Relaxed structures from a DFT study of amorphous Ta2Si; melt-quenched

They can include metastable forms, forms that only their symmetry keeps from distorting, and reference structures, such as a clean host or a free molecule. Many lattices were held, and may come from another functional. Learned potentials proposed many of the starting structures, and made any amorphous part.

A cell of the glass (47 Si and 94 Ta atoms), relaxed in PBEsol with its volume free:
141
Lattice="13.2121 0 0 0 13.2121 0 0 0 13.2121" pbc="T T T"
Ta 10.694 12.16 0.075
Ta 0.643 2.477 0.183
Ta 3.094 9.291 0.312
Ta 2.943 6.492 0.485
Ta 9.507 4.915 0.578
Ta 11.416 9.344 0.577
Ta 3.389 0.976 0.743
Ta 0.304 12.6 0.654
Si 8.979 10.139 0.775
Si 11.328 3.098 0.968
Ta 2.98 3.824 0.986
Ta 0.383 7.588 1.034
Si 7.441 3.31 1.205
Ta 5.551 5.14 1.312
Ta 0.262 4.852 1.42
Si 2.652 11.738 1.618
Ta 5.234 8.013 1.735
Ta 6.676 0.909 1.831
Ta 11.692 0.806 2.03
Ta 8.201 7.879 2.03
Ta 6.517 10.628 1.969
Ta 10.863 6.615 2.268
Si 4.786 12.511 2.415
Ta 8.859 12.65 2.429
Ta 1 9.959 2.585
Ta 9.355 2.328 2.668
Si 2.519 7.866 2.686
Ta 1.138 1.971 2.84
Ta 11.282 11.243 2.84
Si 12.132 8.72 2.896
Si 9.095 4.862 3.131
Si 8.706 10.17 3.177
Si 3.674 2.723 3.326
Ta 11.685 3.939 3.353
Ta 0.679 12.447 3.444
Ta 3.523 5.408 3.475
Si 6.243 6.36 3.458
Ta 3.873 10.314 3.527
Ta 6.695 3.829 3.754
Si 1.029 4.286 3.997
Ta 0.132 6.711 3.982
Si 4.404 7.895 4.125
Si 5.586 1.425 4.163
Si 10.283 0.42 4.258
Ta 10.162 8.407 4.335
Ta 3.319 0.22 4.365
Ta 6.886 8.755 4.391
Ta 6.45 11.948 4.429
Si 10.898 5.9 4.916
Ta 7.952 1.155 4.988
Ta 12.321 1.752 5.031
Ta 8.304 6.36 5.043
Ta 12.533 9.773 5.224
Ta 9.334 11.318 5.279
Si 12.058 12.343 5.315
Ta 9.657 3.39 5.352
Ta 2.177 8.039 5.481
Ta 2.009 2.524 5.648
Ta 1.93 10.858 5.583
Si 1.069 0.126 5.833
Ta 4.61 3.415 5.775
Ta 5.09 6.252 5.846
Si 4.347 11.613 5.916
Ta 12.607 4.371 6.108
Ta 4.893 9.185 6.242
Ta 2.131 5.276 6.291
Ta 7.182 4.432 6.432
Ta 12.523 7.151 6.613
Si 7.327 10.026 6.613
Ta 5.452 0.712 6.668
Ta 10.207 0.375 6.888
Si 7.671 12.596 6.852
Ta 9.757 8.538 6.952
Si 11.097 10.958 7.03
Ta 9.891 5.536 7.408
Ta 7.206 7.265 7.437
Si 0.657 9.263 7.369
Si 11.095 2.81 7.46
Ta 3.028 13.103 7.458
Si 3.196 7.116 7.747
Ta 13.17 1.275 7.889
Si 5.905 2.974 7.948
Ta 8.5 2.38 7.995
Si 1.08 3.543 7.96
Ta 0.553 11.751 7.989
Ta 3.051 9.735 8.089
Ta 5.617 11.473 8.254
Ta 3.398 2.576 8.388
Ta 4.969 5.334 8.456
Ta 8.886 10.863 8.454
Si 5.186 8.382 8.7
Si 11.351 7.184 8.866
Si 11.146 12.312 9.019
Si 8.675 0.094 9.104
Ta 12.506 4.921 9.068
Ta 0.812 7.384 9.095
Ta 11.764 9.739 9.097
Si 6.387 0.904 9.245
Ta 7.66 4.839 9.223
Si 10.105 3.895 9.395
Si 1.919 0.792 9.559
Ta 2.47 4.962 9.608
Ta 9.124 8.06 9.617
Si 2.822 11.691 9.605
Ta 10.821 1.502 9.916
Si 7.096 9.59 9.929
Ta 5.563 3.3 10.425
Ta 3.39 7.482 10.351
Ta 1.254 9.838 10.375
Ta 0.391 2.577 10.531
Ta 6.592 7.066 10.509
Ta 13.049 12.732 10.615
Ta 4.331 0.178 10.729
Si 8.421 2.669 10.706
Ta 6.898 11.951 10.711
Ta 10.014 5.885 10.844
Ta 4.582 10.04 10.786
Ta 12.027 8.031 11.273
Si 9.281 13.042 11.3
Ta 9.51 10.3 11.391
Ta 3.042 2.8 11.49
Si 12.071 10.624 11.58
Ta 11.444 3.766 11.735
Ta 4.389 5.208 11.835
Si 1.362 7.735 11.846
Ta 1.041 5.176 11.932
Si 1.718 0.697 11.972
Ta 6.568 1.225 12.038
Ta 7.374 4.547 12.154
Ta 2.5 11.58 12.197
Si 11.846 1.188 12.393
Si 4.856 7.843 12.361
Ta 6.83 9.513 12.624
Ta 9.289 7.684 12.715
Si 11.653 6.181 13.004
Si 0.631 9.891 13.03
Ta 9.248 1.731 13.127
Ta 5.093 11.933 13.059
Si 5.141 2.975 13.17
Si 6.924 6.859 13.167
Ta 7.835 12.27 13.202

A cell of the glass (47 Si and 94 Ta atoms), relaxed in PBEsol with its volume free:
141
Lattice="13.2181 0 0 0 13.2181 0 0 0 13.2181" pbc="T T T"
Ta 2.429 4.644 0.096
Ta 12.636 12.73 0.08
Ta 4.31 12.052 0.374
Ta 1.02 2.032 0.676
Ta 10.378 7.696 0.725
Ta 9.194 1.872 0.758
Ta 10.102 4.623 0.75
Si 12.431 5.912 0.752
Ta 4.065 9.209 0.924
Ta 1.374 10.501 0.862
Ta 4.019 2.208 1.145
Ta 7.309 12.648 1.088
Si 2.183 13.049 1.091
Si 5.096 4.641 1.333
Si 2.263 6.985 1.281
Ta 6.851 8.248 1.261
Si 11.89 1.566 1.612
Ta 10.375 12.823 1.666
Si 6.537 1.742 1.807
Si 12.495 3.871 1.902
Ta 13.041 8.2 1.885
Ta 8.777 10.346 1.936
Si 8.634 6.334 2.015
Si 5.827 10.708 2.092
Si 4.487 7.11 2.312
Si 2.187 3.574 2.49
Ta 7.852 3.832 2.509
Ta 11.641 10.556 2.608
Ta 0.235 12.768 2.708
Ta 3.178 11.3 3.05
Ta 0.78 5.807 3.153
Ta 11.033 5.83 3.236
Si 10.502 8.327 3.242
Ta 10.409 2.866 3.344
Ta 2.753 1.09 3.409
Ta 6.577 6.202 3.375
Ta 2.458 8.451 3.351
Ta 8.457 0.643 3.45
Ta 5.401 13.158 3.456
Ta 4.582 3.404 3.624
Si 0.796 10.43 3.623
Ta 0.284 2.093 3.689
Si 7.886 8.451 3.745
Si 9.845 11.817 3.925
Ta 5.188 8.883 4.125
Si 6.652 2.131 4.188
Ta 7.273 11.08 4.248
Si 12.396 4.131 4.609
Ta 12.803 8.317 4.551
Ta 11.375 0.613 4.724
Si 9.027 4.679 4.742
Ta 4.008 6.055 4.808
Ta 1.823 4.118 4.995
Ta 9.619 9.753 5.286
Si 3.497 12.694 5.294
Ta 6.427 4.404 5.373
Si 1.738 6.981 5.411
Ta 11.979 11.153 5.39
Ta 0.937 12.733 5.368
Ta 9.827 7.017 5.548
Ta 2.462 9.933 5.654
Si 6.934 13.112 5.786
Ta 8.473 2.296 5.917
Si 6.149 6.998 5.935
Ta 5.071 1.536 6.082
Si 7.217 9.162 6.108
Ta 5.184 10.973 6.07
Ta 12.637 6.06 6.168
Ta 9.371 12.76 6.233
Si 4.054 3.891 6.336
Ta 2.424 1.723 6.458
Ta 12.995 2.339 6.517
Ta 10.753 4.07 6.708
Si 11.506 8.651 6.714
Ta 3.761 7.899 7.06
Si 0.606 10.588 7.229
Si 10.656 1.521 7.255
Ta 8.222 5.242 7.305
Ta 2.28 5.382 7.524
Ta 0.761 7.946 7.604
Si 6.504 3.221 7.65
Ta 7.566 11.147 7.746
Ta 2.732 11.997 7.701
Ta 12.327 12.823 7.676
Si 10.206 10.991 7.755
Ta 5.294 5.613 7.975
Ta 9.162 8.563 8.091
Si 1.301 3.153 8.331
Si 4.168 0.704 8.437
Ta 6.802 0.73 8.368
Ta 6.462 8.05 8.397
Si 4.548 10.121 8.409
Ta 11.115 6.838 8.461
Ta 8.894 2.732 8.796
Ta 3.921 3.185 8.986
Ta 12.066 9.821 9.001
Ta 13.119 5.106 9.163
Ta 1.683 0.866 9.322
Si 10.573 4.526 9.267
Ta 9.578 13.208 9.254
Ta 12.026 2.305 9.388
Ta 2.162 9.553 9.4
Si 0.744 11.694 9.373
Ta 8.404 6.131 9.793
Si 6.509 10.107 9.953
Ta 6.761 3.708 10.177
Ta 3.028 6.091 10.193
Ta 0.121 7.658 10.193
Ta 9.161 10.464 10.22
Ta 4.473 12.026 10.367
Si 7.267 12.281 10.372
Si 5.337 1.525 10.473
Si 5.743 6.106 10.589
Ta 4.528 8.575 10.586
Ta 11.891 12.491 10.631
Ta 1.673 3.469 10.801
Ta 10.485 8.305 10.948
Ta 7.839 1.357 11.374
Ta 11.404 5.857 11.366
Ta 7.258 8.085 11.388
Si 0.209 1.349 11.455
Si 10.526 1.35 11.494
Ta 9.433 3.74 11.457
Ta 0.246 10.184 11.466
Si 0.795 5.696 11.655
Ta 1.729 12.427 11.711
Ta 3.152 1.4 11.9
Ta 4.64 3.881 11.955
Si 3.145 10.331 11.95
Si 9.148 6.366 12.164
Ta 2.06 8.005 12.178
Ta 9.287 12.304 12.296
Ta 12.451 3.625 12.427
Ta 6.363 10.602 12.545
Si 12.576 8.052 12.604
Si 5.686 0.825 12.739
Si 8.817 9.584 12.73
Ta 4.485 6.662 12.841
Si 7.213 3.245 12.989
Ta 11.258 10.352 13.114
Ta 7.036 5.703 13.165

A cell of the glass (47 Si and 94 Ta atoms), relaxed in PBEsol with its volume free:
141
Lattice="13.2127 0 0 0 13.2127 0 0 0 13.2127" pbc="T T T"
Si 4.657 7.993 0.14
Si 11.357 8.736 0.117
Si 6.323 1 0.294
Ta 9.209 0.707 0.592
Ta 4.546 3.626 0.581
Ta 7.368 3.434 0.839
Ta 2.716 11.493 0.828
Ta 10.168 10.858 0.986
Si 11.876 12.73 0.985
Si 2.283 2.33 1.442
Ta 0.15 7.575 1.455
Ta 5.394 10.041 1.549
Ta 12.857 2.105 1.665
Ta 8.818 5.56 1.665
Si 7.982 9.579 1.671
Si 4.221 5.898 1.841
Ta 11.89 5.042 1.881
Ta 5.142 12.584 1.915
Ta 1.61 4.824 1.983
Ta 3.11 8.22 2.137
Si 1.133 9.921 2.086
Ta 6.358 7.492 2.264
Ta 9.979 7.944 2.352
Ta 10.377 2.673 2.525
Si 2.779 0.159 2.628
Ta 4.833 1.932 2.644
Ta 7.668 1.455 2.826
Ta 7.804 11.931 2.846
Ta 0.409 12.435 2.803
Ta 6.122 4.658 3.21
Ta 10.58 12.871 3.21
Si 3.539 4.018 3.317
Ta 12.17 10.147 3.41
Si 9.676 10.321 3.568
Si 8.513 3.88 3.692
Ta 3 10.872 3.666
Si 0.243 5.986 3.765
Ta 1.751 2.163 3.977
Si 8.097 6.672 3.98
Si 11.896 7.747 4.025
Si 5.511 11.133 3.982
Ta 12.601 3.713 4.149
Si 4.675 8.788 4.121
Ta 7.368 9.378 4.145
Si 12.476 1.148 4.204
Ta 10.462 5.53 4.181
Ta 1.336 8.161 4.153
Ta 3.817 6.32 4.445
Ta 4.312 0.158 4.789
Si 8.744 0.233 4.879
Ta 10.102 2.312 5.232
Ta 7.109 2.488 5.34
Ta 9.714 8.141 5.439
Si 1.031 10.436 5.357
Ta 1.631 12.935 5.37
Ta 4.246 3.082 5.55
Ta 1.586 4.663 5.737
Ta 12.255 12.173 5.725
Ta 6.738 12.335 5.759
Si 5.842 4.938 5.857
Ta 6.221 7.462 5.854
Ta 8.432 5.034 6.138
Ta 9.705 11.25 6.121
Ta 12.659 6.55 6.189
Si 11.177 4.393 6.313
Ta 12.153 9.242 6.31
Ta 5.295 10.154 6.478
Si 2.183 2.009 6.567
Ta 12.843 2.265 6.579
Si 7.827 9.443 6.594
Ta 1.9 8.136 6.711
Si 5.571 1.123 6.824
Ta 3.711 5.542 7.291
Ta 8.358 0.64 7.537
Ta 3.652 12.581 7.455
Si 8.203 7.247 7.551
Si 3.059 10.153 7.555
Ta 11.213 0.235 7.939
Ta 6.281 3.325 7.917
Si 7.493 11.289 7.901
Ta 9.934 2.923 7.978
Si 1.295 6.119 8.033
Si 4.381 8.065 7.955
Ta 0.834 11.023 8.038
Ta 10.44 6.255 8.073
Si 11.51 10.873 8.306
Ta 1.126 0.478 8.389
Ta 6.102 6.077 8.371
Ta 3.855 2.015 8.528
Ta 12.54 4.643 8.469
Ta 9.742 9.058 8.456
Si 8.311 4.797 8.746
Ta 1.599 3.399 8.82
Ta 12.701 8.098 8.925
Ta 6.647 8.952 8.893
Ta 6.11 0.007 9.073
Si 12.355 2.144 9.167
Si 4.282 4.356 9.493
Ta 2.232 8.444 9.536
Ta 9.402 11.87 9.486
Si 7.785 2.199 9.596
Ta 4.334 10.49 9.766
Si 3.897 0.047 10.188
Ta 7.874 6.937 10.338
Si 6.832 11.18 10.442
Ta 10.17 1.39 10.457
Ta 10.149 4.446 10.491
Ta 1.82 5.69 10.546
Si 0.424 10.137 10.525
Si 12.363 5.858 10.631
Ta 4.644 7.212 10.588
Ta 12.569 12.837 10.574
Si 1.719 1.421 10.758
Ta 6.642 4.527 10.822
Ta 10.489 7.556 10.815
Si 8.597 9.474 10.777
Ta 5.38 2.12 11.117
Ta 11.112 10.153 11.098
Ta 2.108 11.938 11.242
Ta 7.683 0.248 11.312
Ta 12.756 3.303 11.433
Si 4.178 4.935 11.728
Si 8.356 2.732 11.822
Ta 0.139 7.906 11.83
Ta 6.223 9.168 11.864
Si 10.078 12.333 11.963
Ta 2.701 9.337 12.199
Ta 5.052 11.883 12.23
Ta 2.092 3.484 12.378
Si 8.655 5.442 12.358
Si 11.637 1.244 12.573
Ta 3.61 0.867 12.949
Si 0.341 5.37 12.95
Ta 11.086 6.16 12.957
Ta 2.586 6.571 13.029
Ta 8.746 8.09 12.99
Ta 0.857 0.446 13.06
Ta 6.264 6.003 13.133
Ta 0.013 10.737 13.099
Ta 7.651 11.345 13.09
Ta 10.36 3.425 13.189
